Relaxed structures: InP/Hg0.25Cd0.75S0.8125Te0.1875 on InP(110)

Each layer is strained to the substrate's lattice, and an alloy is one quasirandom cell.

Bulk Hg0.25Cd0.75S0.8125Te0.1875, strained in its (110) plane (12 Cd, 4 Hg, 13 S and 3 Te atoms), relaxed in r2SCAN+rVV10:
32
Lattice="8.3226 0 0 0 11.77 0 0 0 8.6433" pbc="T T T"
Hg 0.002 0.113 1.081
Te 2.089 4.359 1.093
Hg 8.302 6.124 1.056
S 2.002 10.255 1.145
S 6.293 10.277 1.141
S 6.348 4.383 1.16
Hg 4.131 11.687 1.203
Cd 4.367 5.926 1.269
Cd 2.045 8.805 3.244
Cd 6.258 8.852 3.239
S 4.218 1.394 3.294
S 8.267 1.385 3.29
Hg 2.071 2.776 3.349
Cd 6.265 2.932 3.253
S 4.173 7.397 3.303
S 8.291 7.371 3.283
S 2.01 4.427 5.328
Cd 4.165 5.768 5.264
Cd 4.168 11.564 5.253
Cd 8.303 0.003 5.402
S 6.291 4.382 5.362
Cd 8.292 5.955 5.389
S 6.303 10.243 5.352
S 2.013 10.253 5.353
Cd 1.929 2.947 7.354
Te 4.199 1.393 7.514
S 8.256 1.416 7.522
Te 4.163 7.351 7.55
S 8.28 7.408 7.502
Cd 6.357 3.138 7.595
Cd 1.942 8.996 7.576
Cd 6.336 9.041 7.577

A superlattice of the two layers (24 Cd, 8 Hg, 32 In, 32 P, 26 S and 6 Te atoms), relaxed in r2SCAN:
128
Lattice="8.3226 0 0 0 11.77 0 0 0 33.9319" pbc="T T T"
P 6.274 4.469 1.029
P 2.032 10.358 1.031
P 6.272 10.361 1.046
In 8.314 0.077 1.099
P 2.034 4.485 1.074
In 8.31 5.962 1.102
In 4.159 5.84 1.182
In 4.152 11.726 1.169
P 4.155 1.565 3.14
P 8.316 1.568 3.147
In 2.065 3.032 3.141
In 6.244 3.035 3.121
P 4.156 7.456 3.146
P 8.313 7.459 3.146
In 2.064 8.923 3.122
In 6.243 8.926 3.132
In 4.156 0.102 5.224
In 8.317 0.076 5.215
P 2.082 4.507 5.222
P 6.229 4.502 5.217
In 4.157 5.99 5.23
In 8.316 5.965 5.213
P 2.083 10.387 5.219
P 6.229 10.391 5.222
P 4.158 1.568 7.304
P 8.318 1.563 7.29
In 2.075 3.035 7.294
In 6.239 3.039 7.304
P 4.158 7.455 7.312
P 8.317 7.452 7.289
In 2.076 8.925 7.306
In 6.238 8.926 7.302
In 4.158 0.092 9.375
In 8.319 0.099 9.374
P 2.075 4.516 9.366
P 6.242 4.509 9.394
In 4.159 5.978 9.384
In 8.319 5.986 9.371
P 2.075 10.392 9.398
P 6.241 10.393 9.388
P 4.155 1.583 11.441
In 2.076 3.056 11.444
P 0.001 1.576 11.452
In 6.242 3.046 11.485
P 0.001 7.447 11.458
P 4.157 7.444 11.467
In 2.08 8.922 11.486
In 6.239 8.907 11.46
In 4.165 0.087 13.492
In 8.319 0.08 13.509
P 2.082 4.526 13.529
In 8.317 5.99 13.549
P 6.239 10.399 13.526
P 6.239 4.517 13.585
In 4.165 6.006 13.571
P 2.084 10.391 13.582
In 2.081 2.931 15.502
P 4.184 1.535 15.569
P 8.306 1.527 15.59
In 6.248 3.009 15.642
P 8.297 7.51 15.588
In 6.212 8.941 15.604
P 4.182 7.449 15.655
In 2.105 8.889 15.655
Hg 4.145 0.087 17.548
Hg 0.018 0.072 17.571
Hg 8.24 6.108 17.593
Cd 4.347 6.005 17.709
S 6.272 4.314 17.805
S 2.088 10.213 17.804
S 6.239 10.23 17.77
Te 2.092 4.356 17.877
S 8.261 1.238 19.905
S 4.227 1.258 19.873
Cd 6.265 2.802 19.898
S 4.193 7.289 19.894
S 8.301 7.261 19.914
Cd 2.064 8.694 19.884
Cd 6.269 8.756 19.869
Hg 2.07 2.589 20.054
Cd 4.175 5.653 21.844
Cd 4.178 11.452 21.847
S 2.019 4.31 21.975
S 6.305 4.277 21.977
Cd 8.306 5.854 22.023
S 6.312 10.135 21.989
S 2.017 10.151 21.981
Cd 8.307 11.676 22.048
Cd 1.947 2.86 24.031
Te 4.205 1.282 24.118
Te 4.164 7.225 24.147
S 8.288 7.292 24.147
S 8.274 1.317 24.167
Cd 6.363 3.023 24.206
Cd 1.952 8.878 24.193
Cd 6.336 8.917 24.21
Hg 8.314 6.007 26.345
Te 2.098 4.24 26.432
S 6.348 4.279 26.407
S 2.014 10.149 26.396
S 6.291 10.168 26.412
Hg 0.007 11.763 26.361
Cd 4.368 5.824 26.521
Hg 4.136 11.594 26.46
Cd 6.264 2.812 28.482
Cd 2.052 8.708 28.496
Cd 6.263 8.776 28.533
S 4.216 1.277 28.569
S 8.264 1.265 28.577
S 4.183 7.303 28.559
S 8.292 7.282 28.565
Hg 2.062 2.656 28.709
Cd 4.153 5.624 30.474
Cd 4.169 11.458 30.543
S 6.296 4.283 30.571
Cd 8.303 5.845 30.649
S 2.007 10.157 30.603
S 2.003 4.303 30.678
S 6.315 10.15 30.663
Cd 8.314 11.703 30.724
Te 4.146 1.419 32.729
Te 4.149 7.279 32.729
S 8.313 1.4 32.837
Cd 6.369 3.099 32.84
S 8.32 7.257 32.824
Cd 1.928 3.097 32.916
Cd 6.378 8.937 32.903
Cd 1.931 8.962 32.862
